Relaxed surfaces of ScAu2In (Cmcm)

Miller indices refer to the conventional cell with roughly a = 3.5 Å, b = 12.7 Å, c = 7.3 Å. A slab's termination, or an adsorbate's site, needn't be the most stable one. Unless it was free, the lattice is the bulk crystal's, which may come from another functional.

A (112) slab with H added as an adsorbate (16 Au, 1 H, 8 In and 8 Sc atoms), relaxed in RPBE with the first 16 atoms held:
33
Lattice="6.885 0 0 1.7508 9.9583 0 0 0 23.565" pbc="T T F"
In 2.769 2.444 6.306
Au 4.915 4.399 6.553
Au 1.68 8.905 6.834
Au 5.848 9.805 6.786
Sc 6.486 6.912 6.869
Sc 6.277 1.843 6.982
In 3.049 6.459 7.121
Au 0.854 4.311 7.207
In 1.889 0.084 8.622
Au 4.178 2.085 8.952
Au 4.962 7.434 9.194
Sc 5.671 4.585 9.25
Sc 7.178 9.411 9.275
Au 7.822 6.556 9.362
Au 6.966 1.968 9.787
In 2.293 4 9.838
In 2.808 7.772 11.231
Au 5.048 9.744 11.249
Sc 4.808 2.323 11.748
Au 4.204 5.203 11.696
Au 7.046 4.288 11.841
Sc 6.364 7.153 11.819
Au 7.805 9.715 12.187
In 1.462 1.66 12.394
In 2.059 5.313 13.907
Au 4.269 7.38 13.854
Au 3.411 2.843 14.125
Sc 5.662 9.882 14.066
Sc 5.588 4.753 14.23
Au 6.14 1.872 14.338
Au 7.068 7.359 14.535
In 2.358 9.253 14.779
H 6.608 3.274 15.331

A (112) slab with S added as an adsorbate (16 Au, 8 In, 1 S and 8 Sc atoms), relaxed in RPBE with the first 16 atoms held:
33
Lattice="6.885 0 0 1.7508 9.9583 0 0 0 23.565" pbc="T T F"
In 2.769 2.444 6.306
Au 4.915 4.399 6.553
Au 1.68 8.905 6.834
Au 5.848 9.805 6.786
Sc 6.486 6.912 6.869
Sc 6.277 1.843 6.982
In 3.049 6.459 7.121
Au 0.854 4.311 7.207
In 1.889 0.084 8.622
Au 4.178 2.085 8.952
Au 4.962 7.434 9.194
Sc 5.671 4.585 9.25
Sc 7.178 9.411 9.275
Au 7.822 6.556 9.362
Au 6.966 1.968 9.787
In 2.293 4 9.838
In 2.808 7.841 11.17
Au 5.101 9.752 11.284
Au 4.163 5.274 11.628
Sc 4.775 2.343 11.771
Au 7.023 4.303 11.833
Sc 6.394 7.183 11.847
Au 7.853 9.73 12.222
In 1.52 1.69 12.365
Au 4.208 7.575 13.743
In 2.019 5.361 13.877
Au 6.21 2.186 14.146
Sc 5.427 4.947 14.129
Au 3.392 2.893 14.214
Sc 4.08 0 14.331
Au 6.957 7.216 14.654
In 2.567 9.629 14.915
S 7.22 9.26 16.224

A (112) slab with S added as an adsorbate (16 Au, 8 In, 1 S and 8 Sc atoms), relaxed in RPBE with the first 16 atoms held:
33
Lattice="6.885 0 0 1.7508 9.9583 0 0 0 23.565" pbc="T T F"
In 2.769 2.444 6.306
Au 4.915 4.399 6.553
Au 1.68 8.905 6.834
Au 5.848 9.805 6.786
Sc 6.486 6.912 6.869
Sc 6.277 1.843 6.982
In 3.049 6.459 7.121
Au 0.854 4.311 7.207
In 1.889 0.084 8.622
Au 4.178 2.085 8.952
Au 4.962 7.434 9.194
Sc 5.671 4.585 9.25
Sc 7.178 9.411 9.275
Au 7.822 6.556 9.362
Au 6.966 1.968 9.787
In 2.293 4 9.838
In 2.836 7.753 11.207
Au 5.063 9.759 11.229
Au 4.206 5.159 11.707
Sc 4.83 2.309 11.78
Au 7.057 4.3 11.816
Sc 6.363 7.128 11.825
Au 7.828 9.689 12.147
In 1.453 1.667 12.395
Au 4.251 7.334 13.849
In 1.986 5.257 13.978
Sc 5.638 9.871 14.034
Au 3.445 2.844 14.104
Sc 5.663 4.759 14.344
Au 6.092 1.778 14.405
Au 7.071 7.446 14.513
In 2.385 9.239 14.794
S 7.261 3.664 15.746

A (112) slab (16 Au, 8 In and 8 Sc atoms), relaxed in RPBE with the first 16 atoms held:
32
Lattice="6.885 0 0 1.7508 9.9583 0 0 0 23.565" pbc="T T F"
In 2.769 2.444 6.306
Au 4.915 4.399 6.553
Au 1.68 8.905 6.834
Au 5.848 9.805 6.786
Sc 6.486 6.912 6.869
Sc 6.277 1.843 6.982
In 3.049 6.459 7.121
Au 0.854 4.311 7.207
In 1.889 0.084 8.622
Au 4.178 2.085 8.952
Au 4.962 7.434 9.194
Sc 5.671 4.585 9.25
Sc 7.178 9.411 9.275
Au 7.822 6.556 9.362
Au 6.966 1.968 9.787
In 2.293 4 9.838
In 2.838 7.756 11.209
Au 5.061 9.778 11.267
Au 4.197 5.204 11.686
Sc 4.824 2.335 11.78
Sc 6.355 7.158 11.817
Au 7.045 4.298 11.869
Au 7.839 9.669 12.11
In 1.496 1.692 12.434
Au 4.273 7.449 13.836
In 2.067 5.282 13.923
Sc 5.744 9.904 14.078
Au 3.448 2.843 14.235
Sc 5.519 4.844 14.187
Au 6.169 1.958 14.265
Au 7.089 7.341 14.53
In 2.347 9.304 14.749
